Relaxed structures from a DFT study of an adlayer of atomic W on Si-terminated tetragonal WSi2(112)

They can include metastable forms and reference structures, such as a clean host or a free molecule. Learned potentials proposed many of the starting structures, and made any amorphous part.

A slab (Si60W34), relaxed in rev-vdW-DF2 with the first 48 atoms held:
94
Lattice="12.8777 0 0 -3.2607 9.6582 0 0 0 25" pbc="T T F"
Si 3.079 3.092 6
Si 9.518 3.092 6
Si -0.154 6.311 6
Si 6.285 6.311 6
Si 3.051 9.531 6
Si 9.49 9.531 6
Si 5.51 2.3 6.67
Si 11.949 2.3 6.67
Si 2.276 5.519 6.67
Si 8.715 5.519 6.67
Si -0.957 8.739 6.67
Si 5.482 8.739 6.67
W 1.479 1.485 7.322
W 7.918 1.485 7.322
W 4.685 4.705 7.322
W 11.124 4.705 7.322
W 1.451 7.924 7.322
W 7.89 7.924 7.322
Si 3.887 0.671 7.973
Si 10.326 0.671 7.973
Si 0.654 3.89 7.973
Si 7.093 3.89 7.973
Si 3.86 7.109 7.973
Si 10.299 7.109 7.973
Si 3.085 3.098 8.643
Si 9.524 3.098 8.643
Si -0.148 6.317 8.643
Si 6.29 6.317 8.643
Si 3.057 9.537 8.643
Si 9.496 9.537 8.643
W 5.493 2.283 9.294
W 11.932 2.283 9.294
W 2.26 5.503 9.294
W 8.699 5.503 9.294
W -0.973 8.722 9.294
W 5.465 8.722 9.294
Si 1.462 1.468 9.946
Si 7.901 1.468 9.946
Si 4.668 4.688 9.946
Si 11.107 4.688 9.946
Si 1.435 7.907 9.946
Si 7.874 7.907 9.946
Si 3.893 0.676 10.616
Si 10.332 0.676 10.616
Si 0.66 3.896 10.616
Si 7.099 3.896 10.616
Si 3.866 7.115 10.616
Si 10.304 7.115 10.616
W 3.082 3.088 11.27
W 9.517 3.086 11.28
W -0.166 6.324 11.257
W 6.279 6.311 11.286
W 3.06 9.526 11.273
W 9.486 9.528 11.272
Si 5.462 2.258 11.981
Si 2.242 5.474 11.974
Si 8.677 5.488 12.031
Si -0.979 8.708 12.044
Si 5.436 8.714 12.029
Si 11.925 2.274 12.061
Si 1.51 1.504 12.57
Si 7.885 1.514 12.562
Si 4.665 4.688 12.563
Si 11.161 4.692 12.553
Si 1.463 7.927 12.563
Si 7.887 7.948 12.553
W 3.905 0.634 13.232
W 0.653 3.894 13.22
W 7.09 3.938 13.246
W 3.9 7.113 13.242
W 10.287 0.688 13.315
W 10.285 7.096 13.308
Si 9.559 3.202 13.909
Si -0.053 6.34 13.875
Si 9.578 9.624 13.86
Si 3.113 3.108 14.028
Si 6.32 6.379 13.955
Si 3.079 9.569 13.962
Si 5.52 2.297 14.77
Si 2.304 5.493 14.761
W 8.559 5.417 14.897
W 5.342 8.632 14.884
W 7.994 1.496 15.031
W 11.712 2.123 15.011
W 4.725 4.716 15
W 11.165 4.805 15.041
W 1.462 7.935 15.035
W 7.96 8.014 15.038
W -1.123 8.495 14.981
W 1.507 1.509 15.056
Si 3.804 0.591 15.862
Si 0.567 3.78 15.861
Si 10.157 0.473 16.139
Si 10.094 6.944 16.119

A slab (Si60W34), relaxed in rev-vdW-DF2 with the first 48 atoms held:
94
Lattice="12.8777 0 0 -3.2607 9.6582 0 0 0 25" pbc="T T F"
Si 3.079 3.092 6
Si 9.518 3.092 6
Si -0.154 6.311 6
Si 6.285 6.311 6
Si 3.051 9.531 6
Si 9.49 9.531 6
Si 5.51 2.3 6.67
Si 11.949 2.3 6.67
Si 2.276 5.519 6.67
Si 8.715 5.519 6.67
Si -0.957 8.739 6.67
Si 5.482 8.739 6.67
W 1.479 1.485 7.322
W 7.918 1.485 7.322
W 4.685 4.705 7.322
W 11.124 4.705 7.322
W 1.451 7.924 7.322
W 7.89 7.924 7.322
Si 3.887 0.671 7.973
Si 10.326 0.671 7.973
Si 0.654 3.89 7.973
Si 7.093 3.89 7.973
Si 3.86 7.109 7.973
Si 10.299 7.109 7.973
Si 3.085 3.098 8.643
Si 9.524 3.098 8.643
Si -0.148 6.317 8.643
Si 6.29 6.317 8.643
Si 3.057 9.537 8.643
Si 9.496 9.537 8.643
W 5.493 2.283 9.294
W 11.932 2.283 9.294
W 2.26 5.503 9.294
W 8.699 5.503 9.294
W -0.973 8.722 9.294
W 5.465 8.722 9.294
Si 1.462 1.468 9.946
Si 7.901 1.468 9.946
Si 4.668 4.688 9.946
Si 11.107 4.688 9.946
Si 1.435 7.907 9.946
Si 7.874 7.907 9.946
Si 3.893 0.676 10.616
Si 10.332 0.676 10.616
Si 0.66 3.896 10.616
Si 7.099 3.896 10.616
Si 3.866 7.115 10.616
Si 10.304 7.115 10.616
W 3.072 3.091 11.281
W 9.502 3.074 11.301
W -0.169 6.292 11.289
W 6.279 6.303 11.332
W 3.034 9.513 11.294
W 9.5 9.528 11.329
Si 5.486 2.284 11.957
Si 11.919 2.295 11.988
Si 2.254 5.494 11.958
Si 8.689 5.5 12.001
Si -0.981 8.704 12.02
Si 5.466 8.71 11.985
Si 7.899 1.455 12.612
Si 4.678 4.723 12.596
Si 11.12 4.684 12.614
Si 1.413 7.932 12.581
Si 1.558 1.532 12.664
Si 7.919 7.91 12.702
W 3.837 7.13 13.148
W 3.954 0.733 13.233
W 10.312 0.709 13.177
W 0.735 3.922 13.24
W 7.07 3.878 13.175
W 10.346 7.07 13.204
Si 12.708 0.065 13.852
Si 3.126 3.145 13.979
Si 9.474 3.197 13.993
Si -0.081 6.25 14.002
Si 3.085 9.571 14.018
Si 6.333 6.44 14.105
Si 5.509 2.358 14.732
Si 2.344 5.658 14.731
W 7.945 1.529 15.128
W 11.352 4.382 15.084
W 4.756 4.822 15.09
W 1.338 8.003 15.054
Si 2.558 0.032 15.17
W 8.294 8.072 15.249
Si 0.344 2.586 15.339
W 10.868 1.568 15.485
W 4.014 7.648 15.534
W 7.351 4.073 15.622
W -1.743 7.381 15.582
Si 9.27 5.747 15.731
Si 6.098 9.167 15.746
W 0.303 0.213 16.196

A slab (Si60W34), relaxed in rev-vdW-DF2 with the first 48 atoms held:
94
Lattice="12.8777 0 0 -3.2607 9.6582 0 0 0 25" pbc="T T F"
Si 3.079 3.092 6
Si 9.518 3.092 6
Si -0.154 6.311 6
Si 6.285 6.311 6
Si 3.051 9.531 6
Si 9.49 9.531 6
Si 5.51 2.3 6.67
Si 11.949 2.3 6.67
Si 2.276 5.519 6.67
Si 8.715 5.519 6.67
Si -0.957 8.739 6.67
Si 5.482 8.739 6.67
W 1.479 1.485 7.322
W 7.918 1.485 7.322
W 4.685 4.705 7.322
W 11.124 4.705 7.322
W 1.451 7.924 7.322
W 7.89 7.924 7.322
Si 3.887 0.671 7.973
Si 10.326 0.671 7.973
Si 0.654 3.89 7.973
Si 7.093 3.89 7.973
Si 3.86 7.109 7.973
Si 10.299 7.109 7.973
Si 3.085 3.098 8.643
Si 9.524 3.098 8.643
Si -0.148 6.317 8.643
Si 6.29 6.317 8.643
Si 3.057 9.537 8.643
Si 9.496 9.537 8.643
W 5.493 2.283 9.294
W 11.932 2.283 9.294
W 2.26 5.503 9.294
W 8.699 5.503 9.294
W -0.973 8.722 9.294
W 5.465 8.722 9.294
Si 1.462 1.468 9.946
Si 7.901 1.468 9.946
Si 4.668 4.688 9.946
Si 11.107 4.688 9.946
Si 1.435 7.907 9.946
Si 7.874 7.907 9.946
Si 3.893 0.676 10.616
Si 10.332 0.676 10.616
Si 0.66 3.896 10.616
Si 7.099 3.896 10.616
Si 3.866 7.115 10.616
Si 10.304 7.115 10.616
W 3.079 3.096 11.281
W 9.509 3.073 11.297
W -0.166 6.302 11.3
W 6.285 6.307 11.26
W 3.034 9.508 11.294
W 9.484 9.556 11.345
Si 5.449 8.705 11.889
Si 5.473 2.268 11.962
Si 11.949 2.31 11.956
Si 2.265 5.498 11.95
Si 8.705 5.495 11.988
Si -0.982 8.714 11.977
Si 7.895 1.449 12.576
Si 4.69 4.696 12.588
Si 11.087 4.734 12.649
Si 1.447 7.888 12.59
Si 7.936 7.908 12.569
Si 1.498 1.501 12.749
W 3.897 0.704 13.223
W 10.299 0.671 13.161
W 7.098 3.849 13.164
W 0.7 3.922 13.221
W 3.893 7.092 13.223
W 10.303 7.169 13.279
Si 6.433 6.29 13.896
Si 3.118 3.093 13.956
Si 9.565 3.076 13.967
Si 2.972 9.592 14.011
Si -0.171 6.257 14.055
Si 9.529 9.612 14.066
Si 5.448 8.722 14.412
Si -0.851 8.778 14.538
Si 5.561 2.418 14.79
Si -0.452 2.483 14.832
Si 2.291 5.506 14.75
W 11.068 4.619 15.117
W 4.853 4.893 15.127
W 1.467 7.915 15.071
W 7.776 8.081 15.086
W 8.014 1.409 15.163
W 10.616 0.976 15.626
W 7.728 4.039 15.588
Si 9.269 6.178 15.656
W 3.896 7.256 15.907
W 6.578 6.295 16.542
W 5.725 8.779 16.812

A slab (Si60W36), relaxed in rev-vdW-DF2 with the first 48 atoms held:
96
Lattice="12.8777 0 0 -3.2607 9.6582 0 0 0 25" pbc="T T F"
Si 3.079 3.092 6
Si 9.518 3.092 6
Si -0.154 6.311 6
Si 6.285 6.311 6
Si 3.051 9.531 6
Si 9.49 9.531 6
Si 5.51 2.3 6.67
Si 11.949 2.3 6.67
Si 2.276 5.519 6.67
Si 8.715 5.519 6.67
Si -0.957 8.739 6.67
Si 5.482 8.739 6.67
W 1.479 1.485 7.322
W 7.918 1.485 7.322
W 4.685 4.705 7.322
W 11.124 4.705 7.322
W 1.451 7.924 7.322
W 7.89 7.924 7.322
Si 3.887 0.671 7.973
Si 10.326 0.671 7.973
Si 0.654 3.89 7.973
Si 7.093 3.89 7.973
Si 3.86 7.109 7.973
Si 10.299 7.109 7.973
Si 3.085 3.098 8.643
Si 9.524 3.098 8.643
Si -0.148 6.317 8.643
Si 6.29 6.317 8.643
Si 3.057 9.537 8.643
Si 9.496 9.537 8.643
W 5.493 2.283 9.294
W 11.932 2.283 9.294
W 2.26 5.503 9.294
W 8.699 5.503 9.294
W -0.973 8.722 9.294
W 5.465 8.722 9.294
Si 1.462 1.468 9.946
Si 7.901 1.468 9.946
Si 4.668 4.688 9.946
Si 11.107 4.688 9.946
Si 1.435 7.907 9.946
Si 7.874 7.907 9.946
Si 3.893 0.676 10.616
Si 10.332 0.676 10.616
Si 0.66 3.896 10.616
Si 7.099 3.896 10.616
Si 3.866 7.115 10.616
Si 10.304 7.115 10.616
W 3.057 3.1 11.293
W 9.522 3.077 11.29
W -0.163 6.295 11.265
W 6.268 6.314 11.285
W 3.068 9.521 11.279
W 9.476 9.521 11.283
Si 2.264 5.496 11.903
Si 5.45 2.242 12.04
Si 11.932 2.264 11.971
Si 8.689 5.499 12.006
Si -0.979 8.722 12.027
Si 5.468 8.737 11.956
Si 1.512 1.485 12.597
Si 7.889 1.503 12.613
Si 4.691 4.676 12.619
Si 11.137 4.693 12.572
Si 7.909 7.906 12.584
Si 1.452 7.95 12.564
W 3.854 0.624 13.224
W 0.672 3.905 13.249
W 7.124 3.947 13.156
W 10.34 7.1 13.238
W 3.859 7.175 13.226
W 10.361 0.671 13.289
Si 9.52 3.187 13.925
Si -0.134 6.332 13.878
Si 6.311 6.357 13.935
Si 9.541 9.535 13.922
Si 3.066 9.606 13.998
Si 3.241 3.08 14.13
Si 2.35 5.52 14.419
Si 5.411 8.616 14.763
Si 11.994 2.297 14.892
W 1.562 1.434 15.113
W 8.095 1.494 15.095
W 11.201 4.744 15.129
W 4.691 4.873 15.117
W 1.399 7.867 15.14
W 7.903 7.913 15.088
W -1.219 8.425 15.097
W 8.24 5.068 15.156
Si 6.403 3.221 15.749
Si 3.779 0.467 15.853
W 10.301 0.545 15.865
W 0.872 3.939 15.911
Si 9.936 6.749 16.113
W -0.345 6.328 16.682
W 2.12 5.911 16.793

A slab (Si60W36), relaxed in rev-vdW-DF2 with the first 48 atoms held:
96
Lattice="12.8777 0 0 -3.2607 9.6582 0 0 0 25" pbc="T T F"
Si 3.079 3.092 6
Si 9.518 3.092 6
Si -0.154 6.311 6
Si 6.285 6.311 6
Si 3.051 9.531 6
Si 9.49 9.531 6
Si 5.51 2.3 6.67
Si 11.949 2.3 6.67
Si 2.276 5.519 6.67
Si 8.715 5.519 6.67
Si -0.957 8.739 6.67
Si 5.482 8.739 6.67
W 1.479 1.485 7.322
W 7.918 1.485 7.322
W 4.685 4.705 7.322
W 11.124 4.705 7.322
W 1.451 7.924 7.322
W 7.89 7.924 7.322
Si 3.887 0.671 7.973
Si 10.326 0.671 7.973
Si 0.654 3.89 7.973
Si 7.093 3.89 7.973
Si 3.86 7.109 7.973
Si 10.299 7.109 7.973
Si 3.085 3.098 8.643
Si 9.524 3.098 8.643
Si -0.148 6.317 8.643
Si 6.29 6.317 8.643
Si 3.057 9.537 8.643
Si 9.496 9.537 8.643
W 5.493 2.283 9.294
W 11.932 2.283 9.294
W 2.26 5.503 9.294
W 8.699 5.503 9.294
W -0.973 8.722 9.294
W 5.465 8.722 9.294
Si 1.462 1.468 9.946
Si 7.901 1.468 9.946
Si 4.668 4.688 9.946
Si 11.107 4.688 9.946
Si 1.435 7.907 9.946
Si 7.874 7.907 9.946
Si 3.893 0.676 10.616
Si 10.332 0.676 10.616
Si 0.66 3.896 10.616
Si 7.099 3.896 10.616
Si 3.866 7.115 10.616
Si 10.304 7.115 10.616
W 3.075 3.096 11.265
W 9.521 3.088 11.264
W -0.151 6.308 11.264
W 6.28 6.315 11.264
W 3.055 9.527 11.264
W 9.486 9.535 11.264
Si 5.478 2.269 11.946
Si 8.684 5.489 11.946
Si -0.988 8.708 11.946
Si 11.922 2.275 12.057
Si 2.25 5.495 12.057
Si 5.455 8.714 12.058
Si 1.458 1.525 12.564
Si 7.956 1.466 12.565
Si 4.664 4.744 12.564
Si 11.162 4.686 12.565
Si 1.49 7.905 12.566
Si 7.87 7.964 12.564
W 3.869 0.654 13.19
W 7.075 3.873 13.19
W 10.281 7.093 13.19
W 10.348 0.695 13.3
W 0.676 3.914 13.299
W 3.882 7.133 13.3
Si 6.261 0.001 13.808
Si 3.207 3.042 13.808
Si 9.467 3.221 13.807
Si 6.413 6.261 13.807
Si -0.205 6.44 13.808
Si 9.619 9.481 13.807
Si 5.466 2.258 14.772
Si 8.671 5.477 14.773
Si -1 8.697 14.774
W 1.594 1.427 15.054
W 7.856 1.602 15.055
W 4.8 4.646 15.054
W 11.062 4.821 15.055
W 8.006 7.866 15.054
W 1.389 8.04 15.055
Si -0.161 3.073 15.684
Si 3.046 6.293 15.686
Si 6.251 9.511 15.686
W 12.006 0.612 15.934
W 10.259 2.347 15.932
W 2.333 3.832 15.934
W 0.587 5.565 15.932
W 5.54 7.051 15.934
W 3.793 8.785 15.932

A slab (Si60W36), relaxed in rev-vdW-DF2 with the first 48 atoms held:
96
Lattice="12.8777 0 0 -3.2607 9.6582 0 0 0 25" pbc="T T F"
Si 3.079 3.092 6
Si 9.518 3.092 6
Si -0.154 6.311 6
Si 6.285 6.311 6
Si 3.051 9.531 6
Si 9.49 9.531 6
Si 5.51 2.3 6.67
Si 11.949 2.3 6.67
Si 2.276 5.519 6.67
Si 8.715 5.519 6.67
Si -0.957 8.739 6.67
Si 5.482 8.739 6.67
W 1.479 1.485 7.322
W 7.918 1.485 7.322
W 4.685 4.705 7.322
W 11.124 4.705 7.322
W 1.451 7.924 7.322
W 7.89 7.924 7.322
Si 3.887 0.671 7.973
Si 10.326 0.671 7.973
Si 0.654 3.89 7.973
Si 7.093 3.89 7.973
Si 3.86 7.109 7.973
Si 10.299 7.109 7.973
Si 3.085 3.098 8.643
Si 9.524 3.098 8.643
Si -0.148 6.317 8.643
Si 6.29 6.317 8.643
Si 3.057 9.537 8.643
Si 9.496 9.537 8.643
W 5.493 2.283 9.294
W 11.932 2.283 9.294
W 2.26 5.503 9.294
W 8.699 5.503 9.294
W -0.973 8.722 9.294
W 5.465 8.722 9.294
Si 1.462 1.468 9.946
Si 7.901 1.468 9.946
Si 4.668 4.688 9.946
Si 11.107 4.688 9.946
Si 1.435 7.907 9.946
Si 7.874 7.907 9.946
Si 3.893 0.676 10.616
Si 10.332 0.676 10.616
Si 0.66 3.896 10.616
Si 7.099 3.896 10.616
Si 3.866 7.115 10.616
Si 10.304 7.115 10.616
W 3.075 3.092 11.272
W 9.503 3.096 11.302
W -0.159 6.301 11.262
W 6.276 6.324 11.274
W 3.055 9.513 11.312
W 9.49 9.524 11.295
Si -0.979 8.72 11.904
Si 5.513 2.267 11.973
Si 11.923 2.289 11.976
Si 2.228 5.486 11.988
Si 8.693 5.496 11.967
Si 5.442 8.691 12.014
Si 4.695 4.68 12.511
Si 1.469 1.481 12.572
Si 7.913 1.482 12.611
Si 11.123 4.701 12.578
Si 1.473 7.904 12.551
Si 7.897 7.952 12.579
W 3.884 0.67 13.182
W 10.338 0.689 13.215
W 10.318 7.12 13.213
W 0.64 3.867 13.25
W 7.095 3.905 13.254
W 3.816 7.035 13.38
Si 3.143 3.101 13.873
Si -0.126 6.315 13.889
Si 6.424 6.355 13.883
Si 9.54 3.119 13.99
Si 9.433 9.58 14.016
Si 3.114 9.537 14.104
Si -0.96 8.761 14.455
Si 5.547 8.83 14.685
Si 11.911 2.297 14.754
Si 8.717 5.521 14.786
Si 5.747 2.544 14.962
W 4.748 4.868 14.952
W 1.622 1.519 15.135
W 8.01 1.498 15.064
W 11.206 4.838 15.116
W 7.9 7.916 15.086
W 1.367 7.958 15.064
Si 2.405 5.696 15.35
W 4.144 0.783 15.782
W 10.339 7.285 15.889
W 0.725 3.84 15.953
W 3.287 3.426 16.386
W 0.058 6.294 16.577
W -0.761 8.751 16.898

A slab (Si60W36), relaxed in rev-vdW-DF2 with the first 48 atoms held:
96
Lattice="12.8777 0 0 -3.2607 9.6582 0 0 0 25" pbc="T T F"
Si 3.079 3.092 6
Si 9.518 3.092 6
Si -0.154 6.311 6
Si 6.285 6.311 6
Si 3.051 9.531 6
Si 9.49 9.531 6
Si 5.51 2.3 6.67
Si 11.949 2.3 6.67
Si 2.276 5.519 6.67
Si 8.715 5.519 6.67
Si -0.957 8.739 6.67
Si 5.482 8.739 6.67
W 1.479 1.485 7.322
W 7.918 1.485 7.322
W 4.685 4.705 7.322
W 11.124 4.705 7.322
W 1.451 7.924 7.322
W 7.89 7.924 7.322
Si 3.887 0.671 7.973
Si 10.326 0.671 7.973
Si 0.654 3.89 7.973
Si 7.093 3.89 7.973
Si 3.86 7.109 7.973
Si 10.299 7.109 7.973
Si 3.085 3.098 8.643
Si 9.524 3.098 8.643
Si -0.148 6.317 8.643
Si 6.29 6.317 8.643
Si 3.057 9.537 8.643
Si 9.496 9.537 8.643
W 5.493 2.283 9.294
W 11.932 2.283 9.294
W 2.26 5.503 9.294
W 8.699 5.503 9.294
W -0.973 8.722 9.294
W 5.465 8.722 9.294
Si 1.462 1.468 9.946
Si 7.901 1.468 9.946
Si 4.668 4.688 9.946
Si 11.107 4.688 9.946
Si 1.435 7.907 9.946
Si 7.874 7.907 9.946
Si 3.893 0.676 10.616
Si 10.332 0.676 10.616
Si 0.66 3.896 10.616
Si 7.099 3.896 10.616
Si 3.866 7.115 10.616
Si 10.304 7.115 10.616
W 3.076 3.106 11.307
W 9.507 3.062 11.301
W -0.176 6.295 11.3
W 6.283 6.311 11.29
W 3.024 9.505 11.315
W 9.504 9.553 11.332
Si 5.458 8.715 11.873
Si 5.472 2.285 11.978
Si 11.948 2.309 11.974
Si 2.251 5.512 11.977
Si 8.701 5.466 11.979
Si -0.978 8.706 12.02
Si 7.883 1.433 12.597
Si 4.688 4.746 12.611
Si 1.4 7.921 12.599
Si 7.938 7.908 12.588
Si 1.533 1.559 12.699
Si 11.107 4.67 12.659
W 10.284 0.665 13.141
W 7.105 3.842 13.176
W 10.311 7.086 13.181
W 3.878 7.154 13.206
W 3.918 0.762 13.264
W 0.715 3.932 13.267
Si 6.589 6.222 13.924
Si 9.558 9.585 13.878
Si 9.495 3.088 13.977
Si 3.121 3.17 13.99
Si 2.952 9.575 14.027
Si -0.162 6.204 14.082
Si 5.657 8.698 14.391
Si 5.553 2.477 14.841
Si 2.314 5.705 14.822
W 4.833 4.996 15.139
W 1.138 8.064 15.062
W 7.981 1.313 15.21
W 11.123 4.502 15.157
W 8.034 8.118 15.22
Si 2.512 0.247 15.286
Si 0.037 2.641 15.318
W -1.819 7.563 15.509
W 10.697 1.292 15.595
W 7.601 3.99 15.659
W 3.82 7.669 15.748
Si 9.191 5.956 16.056
W 0.184 0.282 16.241
W 6.566 6.381 16.463
W 5.817 9.049 16.777

A slab (Si60W40), relaxed in rev-vdW-DF2 with the first 48 atoms held:
100
Lattice="12.8777 0 0 -3.2607 9.6582 0 0 0 25" pbc="T T F"
Si 3.079 3.092 6
Si 9.518 3.092 6
Si -0.154 6.311 6
Si 6.285 6.311 6
Si 3.051 9.531 6
Si 9.49 9.531 6
Si 5.51 2.3 6.67
Si 11.949 2.3 6.67
Si 2.276 5.519 6.67
Si 8.715 5.519 6.67
Si -0.957 8.739 6.67
Si 5.482 8.739 6.67
W 1.479 1.485 7.322
W 7.918 1.485 7.322
W 4.685 4.705 7.322
W 11.124 4.705 7.322
W 1.451 7.924 7.322
W 7.89 7.924 7.322
Si 3.887 0.671 7.973
Si 10.326 0.671 7.973
Si 0.654 3.89 7.973
Si 7.093 3.89 7.973
Si 3.86 7.109 7.973
Si 10.299 7.109 7.973
Si 3.085 3.098 8.643
Si 9.524 3.098 8.643
Si -0.148 6.317 8.643
Si 6.29 6.317 8.643
Si 3.057 9.537 8.643
Si 9.496 9.537 8.643
W 5.493 2.283 9.294
W 11.932 2.283 9.294
W 2.26 5.503 9.294
W 8.699 5.503 9.294
W -0.973 8.722 9.294
W 5.465 8.722 9.294
Si 1.462 1.468 9.946
Si 7.901 1.468 9.946
Si 4.668 4.688 9.946
Si 11.107 4.688 9.946
Si 1.435 7.907 9.946
Si 7.874 7.907 9.946
Si 3.893 0.676 10.616
Si 10.332 0.676 10.616
Si 0.66 3.896 10.616
Si 7.099 3.896 10.616
Si 3.866 7.115 10.616
Si 10.304 7.115 10.616
W 3.07 3.095 11.265
W 9.508 3.087 11.281
W -0.152 6.299 11.291
W 6.273 6.301 11.322
W 3.046 9.54 11.28
W 9.472 9.502 11.271
Si 11.918 2.266 11.874
Si -0.987 8.682 11.874
Si 5.487 2.324 11.988
Si 2.278 5.513 11.987
Si 8.656 5.477 12.024
Si 5.447 8.694 12.004
Si 1.473 1.466 12.534
Si 7.886 1.516 12.588
Si 11.135 4.725 12.588
Si 1.48 7.915 12.623
Si 7.878 7.893 12.617
Si 4.676 4.722 12.703
W 3.857 0.708 13.116
W 0.663 3.841 13.156
W 10.354 0.694 13.25
W 7.084 3.906 13.319
W 10.326 7.082 13.292
W 3.857 7.177 13.311
Si 9.566 3.089 13.833
Si 3.089 3.082 13.88
Si 9.497 9.54 13.926
Si 3.102 9.601 13.902
Si 0.046 6.283 14.035
Si 6.238 6.301 14.172
Si 11.98 2.279 14.405
Si -0.986 8.738 14.369
Si 5.55 8.751 14.829
Si 8.641 5.608 14.928
W 7.958 1.539 15.129
W 1.491 1.439 15.235
W 4.935 1.681 15.249
W 4.481 4.557 15.232
W 11.265 4.705 15.205
W 8.017 8.065 15.168
W 1.342 8.273 15.179
W 1.384 4.277 15.621
Si 2.858 6.392 15.736
W 10.367 0.851 16.053
Si 6.636 3.558 16.07
W -2.394 7.162 16.056
W 9.199 3.444 16.268
W 0.254 6.421 16.628
W -0.682 2.576 16.735
W 3.166 2.766 16.737
W -0.691 9.106 16.718
W 9.569 9.585 16.812

A slab (Si60W40), relaxed in rev-vdW-DF2 with the first 48 atoms held:
100
Lattice="12.8777 0 0 -3.2607 9.6582 0 0 0 25" pbc="T T F"
Si 3.079 3.092 6
Si 9.518 3.092 6
Si -0.154 6.311 6
Si 6.285 6.311 6
Si 3.051 9.531 6
Si 9.49 9.531 6
Si 5.51 2.3 6.67
Si 11.949 2.3 6.67
Si 2.276 5.519 6.67
Si 8.715 5.519 6.67
Si -0.957 8.739 6.67
Si 5.482 8.739 6.67
W 1.479 1.485 7.322
W 7.918 1.485 7.322
W 4.685 4.705 7.322
W 11.124 4.705 7.322
W 1.451 7.924 7.322
W 7.89 7.924 7.322
Si 3.887 0.671 7.973
Si 10.326 0.671 7.973
Si 0.654 3.89 7.973
Si 7.093 3.89 7.973
Si 3.86 7.109 7.973
Si 10.299 7.109 7.973
Si 3.085 3.098 8.643
Si 9.524 3.098 8.643
Si -0.148 6.317 8.643
Si 6.29 6.317 8.643
Si 3.057 9.537 8.643
Si 9.496 9.537 8.643
W 5.493 2.283 9.294
W 11.932 2.283 9.294
W 2.26 5.503 9.294
W 8.699 5.503 9.294
W -0.973 8.722 9.294
W 5.465 8.722 9.294
Si 1.462 1.468 9.946
Si 7.901 1.468 9.946
Si 4.668 4.688 9.946
Si 11.107 4.688 9.946
Si 1.435 7.907 9.946
Si 7.874 7.907 9.946
Si 3.893 0.676 10.616
Si 10.332 0.676 10.616
Si 0.66 3.896 10.616
Si 7.099 3.896 10.616
Si 3.866 7.115 10.616
Si 10.304 7.115 10.616
W 3.073 3.08 11.296
W 9.512 3.083 11.255
W -0.153 6.312 11.294
W 6.276 6.289 11.303
W 3.04 9.535 11.324
W 9.465 9.522 11.309
Si 5.513 2.287 11.944
Si 11.94 2.283 11.904
Si 8.677 5.504 11.886
Si -0.958 8.733 11.877
Si 2.259 5.506 12.042
Si 5.435 8.693 12.007
Si 11.137 4.709 12.509
Si 1.434 1.483 12.61
Si 7.912 1.454 12.621
Si 4.676 4.732 12.648
Si 1.523 7.935 12.647
Si 7.841 7.889 12.618
W 3.891 0.691 13.157
W 10.324 0.681 13.209
W 7.136 3.885 13.237
W 10.304 7.135 13.195
W 0.648 3.863 13.302
W 3.897 7.134 13.293
Si 3.089 3.096 13.831
Si -0.143 6.405 13.836
Si 9.521 3.116 13.852
Si 9.377 9.466 13.983
Si 6.224 6.31 14.135
Si 3.147 9.487 14.279
Si 8.737 5.529 14.44
Si -1.035 8.946 14.405
Si 11.812 2.388 14.471
Si 5.841 2.321 14.842
Si 5.596 8.789 14.839
W 11.081 4.741 15.081
W 8.184 1.592 15.182
W 4.654 4.567 15.183
W 7.995 7.787 15.242
W 1.177 8.123 15.236
W 1.144 1.436 15.366
Si 2.877 6.262 15.626
W 3.762 1.322 15.652
W 10.778 0.663 15.94
W -2.195 7.207 15.876
W 2.175 3.808 16.033
W 7.173 4.182 15.976
W 0.415 5.68 16.141
W 9.863 3.002 16.638
W -0.272 3.097 16.739
W 9.042 5.521 16.91
W -0.64 9.028 16.872
